Relaxed surfaces of Sc4KTe6 (Cmcm)

Miller indices refer to the conventional cell with roughly a = 4.2 Å, b = 13.9 Å, c = 22.0 Å. A slab's termination, or an adsorbate's site, needn't be the most stable one. Unless it was free, the lattice is the bulk crystal's, which may come from another functional.

A (133) slab (8 K, 32 Sc and 48 Te atoms), relaxed in r2SCAN+rVV10 with the first 39 atoms held:
88
Lattice="9.3952 0 0 -0.9098 23.9039 0 0 0 26.5484" pbc="T T F"
Te 4.695 18.795 11.135
Te 1.544 4.513 11.221
Sc 2.846 23.366 11.254
K 4.898 4.434 11.406
Sc 1.892 19.164 11.616
Sc 0.936 7.157 11.746
Te 7.529 6.555 11.814
Te 0.93 0.223 11.88
Te 3.759 8.236 11.899
Sc 6.584 9.214 12.013
Te 0 10.123 12.083
Sc 2.811 11.032 12.153
Te 5.637 12.01 12.267
Te 8.465 20.023 12.286
Sc 8.459 13.089 12.42
Te 1.866 13.691 12.352
Sc 7.503 1.082 12.55
K 4.497 15.811 12.759
Te 7.851 15.732 12.945
Sc 5.639 20.784 12.911
Te 4.7 1.451 13.031
Te 2.828 21.465 13.517
Te 1.866 17.576 14.003
Te 8.111 3.294 14.089
Sc 0.017 22.146 14.123
K 2.069 3.215 14.275
Sc 8.459 17.945 14.485
Sc 7.503 5.938 14.614
Te 4.7 5.335 14.682
Te 6.587 22.907 14.748
Te 0.93 7.016 14.767
Sc 3.756 7.995 14.881
Te 6.567 8.904 14.952
Sc -0.017 9.813 15.022
Te 2.808 10.791 15.136
Te 8.433 12.472 15.221
Te 5.637 18.804 15.155
Sc 5.63 11.869 15.289
Sc 3.765 23.766 15.419
Te 9.236 0.272 7.86
Te 7.108 20.26 7.968
Te 4.466 6.003 8.157
K 7.765 5.879 8.302
Sc 6.609 0.858 8.848
Te 0.992 7.876 8.879
Te 3.815 1.36 9.009
Sc 3.846 8.392 9.04
Te 6.58 9.632 9.012
Te 4.636 14.88 9.016
Te 2.824 11.344 9.158
Sc 4.708 20.708 9.206
Sc -0.029 10.457 9.346
Te 8.483 13.234 9.378
Te 1.881 21.218 9.42
Sc 5.608 12.347 9.479
K 7.371 17.028 9.584
Sc 1.944 14.323 9.651
Sc 8.461 21.979 9.749
Sc 1.071 2.091 9.801
Te 1.354 17.011 9.904
Te 7.684 2.908 10.269
Te 5.755 22.765 10.822
Te 4.855 14.44 15.868
Sc 2.849 19.558 15.918
Te 1.821 0.247 16.012
Te -0.036 20.137 16.015
K 1.495 14.765 16.106
Sc 6.699 20.977 16.866
Te 5.233 2.021 17.14
Sc 5.27 16.811 17.058
K 8.589 2.235 17.396
Sc 4.643 4.712 17.387
Te 8.089 16.611 17.404
Sc 0.971 6.697 17.554
Te 3.952 21.733 17.62
Te 7.481 5.802 17.671
Sc 6.604 8.58 17.685
Sc 1.123 22.012 17.765
Te 3.753 7.693 17.878
Te -0.012 9.396 18.02
Sc 2.724 10.618 17.997
Te 1.964 4.175 18.082
Te 5.577 11.163 18.151
Te 2.869 17.709 18.211
Sc 0.259 18.747 18.374
K 8.133 13.253 18.754
Te 2.046 12.927 19.057
Te 8.287 21.118 19.381
